Relaxed structures: C2/m ZnV2O6(001) on Fd-3m Si(110)

4 cells of ZnV2O6(001) on 3 of Si(110), with [010] along [1-1-2]; the film is strained by +2.1% and −4.9% in the plane and +3.2% along its normal. The learned potential PET-MAD placed the film on the substrate, for up to three pairs of terminations. DFT then relaxed up to 6 Å on each side of the interface, with the rest of the substrate held and the rest of the film rigid, and the same atoms of each slab alone.

The interface (6 H, 96 O, 72 Si, 32 V and 16 Zn atoms), relaxed in r2SCAN+rVV10:
222
Lattice="3.8403 5.431 0 -7.6806 5.431 0 0 0 64" pbc="T T F"
H 0.008 2.223 7.769
H -5.749 4.58 7.769
H -1.909 4.58 7.769
H 1.932 4.58 7.769
H -3.832 7.654 7.769
H 0.008 7.654 7.769
Si 0.008 1.355 8.986
Si -5.753 5.451 8.985
Si -1.913 5.451 8.985
Si 1.927 5.451 8.985
Si -3.832 6.786 8.986
Si 0.008 6.786 8.986
Si -3.835 2.723 10.885
Si 0.006 2.723 10.885
Si -5.754 4.077 10.884
Si -1.914 4.077 10.884
Si 1.927 4.077 10.884
Si -3.835 8.154 10.885
Si 0.004 1.359 12.798
Si -5.758 5.435 12.799
Si -1.918 5.435 12.799
Si 1.922 5.435 12.799
Si -3.836 6.79 12.798
Si 0.004 6.79 12.798
Si -3.84 2.716 14.712
Si 0 2.716 14.712
Si -5.76 4.073 14.712
Si -1.92 4.073 14.712
Si 1.92 4.073 14.712
Si -3.84 8.146 14.712
Si 0 1.358 16.632
Si -5.76 5.431 16.632
Si -1.92 5.431 16.632
Si 1.92 5.431 16.632
Si -3.84 6.789 16.632
Si 0 6.789 16.632
Si -3.84 2.716 18.552
Si 0 2.716 18.552
Si -5.76 4.073 18.552
Si -1.92 4.073 18.552
Si 1.92 4.073 18.552
Si -3.84 8.146 18.552
Si 0 1.358 20.473
Si -5.76 5.431 20.473
Si -1.92 5.431 20.473
Si 1.92 5.431 20.473
Si -3.84 6.789 20.473
Si 0 6.789 20.473
Si -3.84 2.716 22.393
Si 0 2.716 22.393
Si -5.76 4.073 22.393
Si -1.92 4.073 22.393
Si 1.92 4.073 22.393
Si -3.84 8.146 22.393
Si 0 1.358 24.313
Si -5.76 5.431 24.313
Si -1.92 5.431 24.313
Si 1.92 5.431 24.313
Si -3.84 6.789 24.313
Si 0 6.789 24.313
Si 0.022 2.722 26.229
Si -1.913 4.032 26.213
Si -5.756 4.085 26.234
Si -0.011 8.134 26.249
Si -3.83 8.159 26.217
Si 1.93 4.098 26.287
Si -1.909 5.366 28.132
Si -3.803 6.714 28.08
Si 0.014 1.394 28.155
Si -5.785 5.43 28.155
Si 1.955 5.488 28.239
Si -0.015 6.745 28.171
Si -3.567 8.432 29.573
Si 2.014 3.898 29.975
Si -1.968 3.974 30.036
Si -0.224 8.245 29.951
Si 0.047 2.72 30.071
Si -5.713 4.406 30.258
O -2.322 4.861 31.474
O -0.515 7.521 31.547
O 2.039 4.026 31.695
O 0.075 0.831 32.017
V 1.216 2.202 32.422
V -3.326 3.455 32.473
V -1.35 6.138 32.484
O -5.024 6.871 32.693
V 3.294 4.859 32.782
O -2.072 2.538 33.001
O -0.08 5.279 33.034
O -3.141 9.25 33.074
O -4.222 4.183 33.709
O -2.292 6.721 33.741
O 0.601 2.766 33.874
O 2.549 5.375 34.186
Zn -4.205 6.156 34.477
Zn -1.261 2.013 34.734
Zn -2.173 8.812 34.67
Zn 0.646 4.688 34.779
O -6.039 5.455 35.326
O -1.265 4.027 35.38
O 0.641 6.768 35.396
O -4.19 8.061 35.361
O -3.304 5.477 36.244
O -1.391 8.204 36.315
O -0.382 1.426 36.392
O 1.491 4.083 36.433
V -2.03 4.575 36.774
V -6.759 5.904 36.777
V -0.089 7.279 36.804
V -4.853 8.595 36.799
O -3.704 9.844 37.418
O -2.806 3.094 37.459
O -0.889 5.803 37.453
O -5.637 7.122 37.482
O -0.551 3.539 38.134
O -5.351 4.897 38.134
O 1.369 6.255 38.134
O -3.431 7.612 38.134
V -1.335 2.054 38.793
V 0.585 4.769 38.793
V -4.215 6.127 38.793
V -2.295 8.843 38.793
O -0.038 1.096 39.212
O 1.882 3.812 39.212
O -2.918 5.17 39.212
O -0.998 7.885 39.212
O -2.021 2.584 40.233
O -0.101 5.299 40.233
O -4.901 6.657 40.233
O -2.981 9.373 40.233
Zn -2.057 4.6 40.913
Zn -6.857 5.958 40.913
Zn -0.137 7.315 40.913
Zn -4.937 8.673 40.913
O 0.787 2.538 41.594
O -4.014 3.895 41.594
O 2.707 5.253 41.594
O -2.094 6.611 41.594
O -1.195 4.028 42.617
O -5.996 5.386 42.617
O 0.725 6.744 42.617
O -4.076 8.101 42.617
V 0.101 3.067 43.033
V -4.7 4.425 43.033
V 2.021 5.783 43.033
V -2.78 7.141 43.033
O -0.681 1.584 43.692
O 1.239 4.3 43.692
O -3.561 5.657 43.692
O -1.641 8.373 43.692
O -3.243 3.406 44.321
O -1.323 6.122 44.321
O -6.123 7.479 44.321
O -4.203 10.195 44.321
V -2.107 4.636 44.98
V -6.907 5.994 44.98
V -0.187 7.352 44.98
V -4.987 8.71 44.98
O -0.81 3.679 45.399
O -5.61 5.037 45.399
O 1.11 6.394 45.399
O -3.69 7.752 45.399
O 0.087 1.093 46.42
O 2.007 3.809 46.42
O -2.793 5.166 46.42
O -0.873 7.882 46.42
Zn 0.051 3.109 47.1
Zn -4.749 4.467 47.1
Zn 1.971 5.825 47.1
Zn -2.829 7.182 47.1
O -1.905 2.405 47.781
O 0.015 5.12 47.781
O -4.786 6.478 47.781
O -2.866 9.193 47.781
O 0.913 2.537 48.804
O -3.887 3.895 48.804
O 2.833 5.253 48.804
O -1.967 6.611 48.804
V -2.591 2.934 49.22
V -0.671 5.65 49.22
V -5.472 7.008 49.22
V -3.552 9.723 49.22
O -1.453 4.167 49.879
O -6.253 5.524 49.879
O 0.467 6.882 49.879
O -4.333 8.24 49.879
O -1.135 1.915 50.507
O 0.785 4.631 50.507
O -4.015 5.989 50.507
O -2.095 8.704 50.507
V -0.013 3.158 51.187
V -4.813 4.515 51.187
V 1.907 5.873 51.187
V -2.893 7.231 51.187
O 1.292 2.233 51.639
O -3.508 3.591 51.639
O 3.213 4.949 51.639
O -1.588 6.306 51.639
O -0.734 3.67 52.598
O -5.535 5.028 52.598
O 1.186 6.385 52.598
O -3.615 7.743 52.598
Zn -2.659 2.992 53.328
Zn -0.738 5.707 53.328
Zn -5.539 7.065 53.328
Zn -3.619 9.781 53.328
O 0.293 0.905 54.104
O 2.213 3.62 54.104
O -2.587 4.978 54.104
O -0.667 7.694 54.104
O -1.757 2.354 54.974
O 0.163 5.07 54.974
O -4.637 6.428 54.974
O -2.717 9.143 54.974
V -0.489 1.46 55.48
V 1.431 4.176 55.48
V -3.369 5.534 55.48
V -1.449 8.249 55.48
O 0.675 2.673 56.204
O -4.125 4.031 56.204
O 2.595 5.389 56.204
O -2.205 6.747 56.204

The strained slab of C2/m ZnV2O6(001) alone (96 O, 32 V and 16 Zn atoms), relaxed in r2SCAN+rVV10:
144
Lattice="3.8403 5.431 0 -7.6806 5.431 0 0 0 38.4" pbc="T T F"
O 0.223 0.958 6.998
O 2.143 3.673 6.998
O -2.658 5.031 6.998
O -0.738 7.747 6.998
V 1.397 2.164 7.715
V -3.403 3.522 7.715
V 3.317 4.879 7.715
V -1.483 6.237 7.715
O -2.132 2.622 8.209
O -0.212 5.338 8.209
O -5.012 6.696 8.209
O -3.092 9.411 8.209
O 0.627 2.709 9.101
O -4.173 4.066 9.101
O 2.547 5.424 9.101
O -2.253 6.782 9.101
Zn -1.242 1.993 9.867
Zn 0.678 4.708 9.867
Zn -4.123 6.066 9.867
Zn -2.202 8.782 9.867
O -1.235 4.024 10.588
O -6.036 5.382 10.588
O 0.685 6.739 10.588
O -4.115 8.097 10.588
O -0.388 1.39 11.549
O 1.532 4.105 11.549
O -3.269 5.463 11.549
O -1.349 8.178 11.549
V -1.965 4.539 12
V -6.765 5.897 12
V -0.045 7.255 12
V -4.845 8.612 12
O -2.752 3.059 12.667
O -0.831 5.774 12.667
O -5.632 7.132 12.667
O -3.712 9.848 12.667
O -0.522 3.526 13.342
O -5.322 4.883 13.342
O 1.398 6.241 13.342
O -3.402 7.599 13.342
V -1.306 2.041 14.001
V 0.614 4.756 14.001
V -4.186 6.114 14.001
V -2.266 8.829 14.001
O -0.009 1.083 14.419
O 1.911 3.798 14.419
O -2.889 5.156 14.419
O -0.969 7.872 14.419
O -1.992 2.57 15.441
O -0.072 5.286 15.441
O -4.872 6.644 15.441
O -2.952 9.359 15.441
Zn -2.028 4.587 16.121
Zn -6.829 5.944 16.121
Zn -0.108 7.302 16.121
Zn -4.908 8.66 16.121
O 0.816 2.524 16.801
O -3.985 3.882 16.801
O 2.736 5.24 16.801
O -2.065 6.597 16.801
O -1.166 4.015 17.825
O -5.967 5.372 17.825
O 0.754 6.73 17.825
O -4.047 8.088 17.825
V 0.13 3.054 18.241
V -4.671 4.412 18.241
V 2.05 5.77 18.241
V -2.751 7.127 18.241
O -0.652 1.571 18.9
O 1.268 4.286 18.9
O -3.532 5.644 18.9
O -1.612 8.359 18.9
O -3.214 3.393 19.528
O -1.294 6.108 19.528
O -6.094 7.466 19.528
O -4.174 10.181 19.528
V -2.078 4.623 20.188
V -6.878 5.981 20.188
V -0.158 7.338 20.188
V -4.958 8.696 20.188
O -0.781 3.665 20.606
O -5.581 5.023 20.606
O 1.139 6.381 20.606
O -3.661 7.739 20.606
O 0.116 1.08 21.627
O 2.036 3.795 21.627
O -2.764 5.153 21.627
O -0.844 7.869 21.627
Zn 0.08 3.096 22.307
Zn -4.72 4.454 22.307
Zn 2 5.811 22.307
Zn -2.8 7.169 22.307
O -1.877 2.391 22.988
O 0.044 5.107 22.988
O -4.757 6.464 22.988
O -2.837 9.18 22.988
O 0.942 2.524 24.011
O -3.859 3.882 24.011
O 2.862 5.239 24.011
O -1.938 6.597 24.011
V -2.563 2.921 24.427
V -0.642 5.637 24.427
V -5.443 6.994 24.427
V -3.523 9.71 24.427
O -1.424 4.153 25.087
O -6.224 5.511 25.087
O 0.496 6.869 25.087
O -4.304 8.226 25.087
O -1.106 1.902 25.715
O 0.814 4.617 25.715
O -3.986 5.975 25.715
O -2.066 8.691 25.715
V 0.016 3.144 26.394
V -4.784 4.502 26.394
V 1.936 5.86 26.394
V -2.864 7.218 26.394
O 1.321 2.22 26.847
O -3.479 3.577 26.847
O 3.241 4.935 26.847
O -1.559 6.293 26.847
O -0.705 3.656 27.805
O -5.506 5.014 27.805
O 1.215 6.372 27.805
O -3.586 7.73 27.805
Zn -2.63 2.979 28.536
Zn -0.71 5.694 28.536
Zn -5.51 7.052 28.536
Zn -3.59 9.767 28.536
O 0.322 0.892 29.312
O 2.242 3.607 29.312
O -2.558 4.965 29.312
O -0.638 7.68 29.312
O -1.728 2.341 30.182
O 0.192 5.057 30.182
O -4.608 6.414 30.182
O -2.688 9.13 30.182
V -0.46 1.447 30.688
V 1.46 4.162 30.688
V -3.34 5.52 30.688
V -1.42 8.236 30.688
O 0.704 2.66 31.411
O -4.096 4.018 31.411
O 2.624 5.375 31.411
O -2.176 6.733 31.411
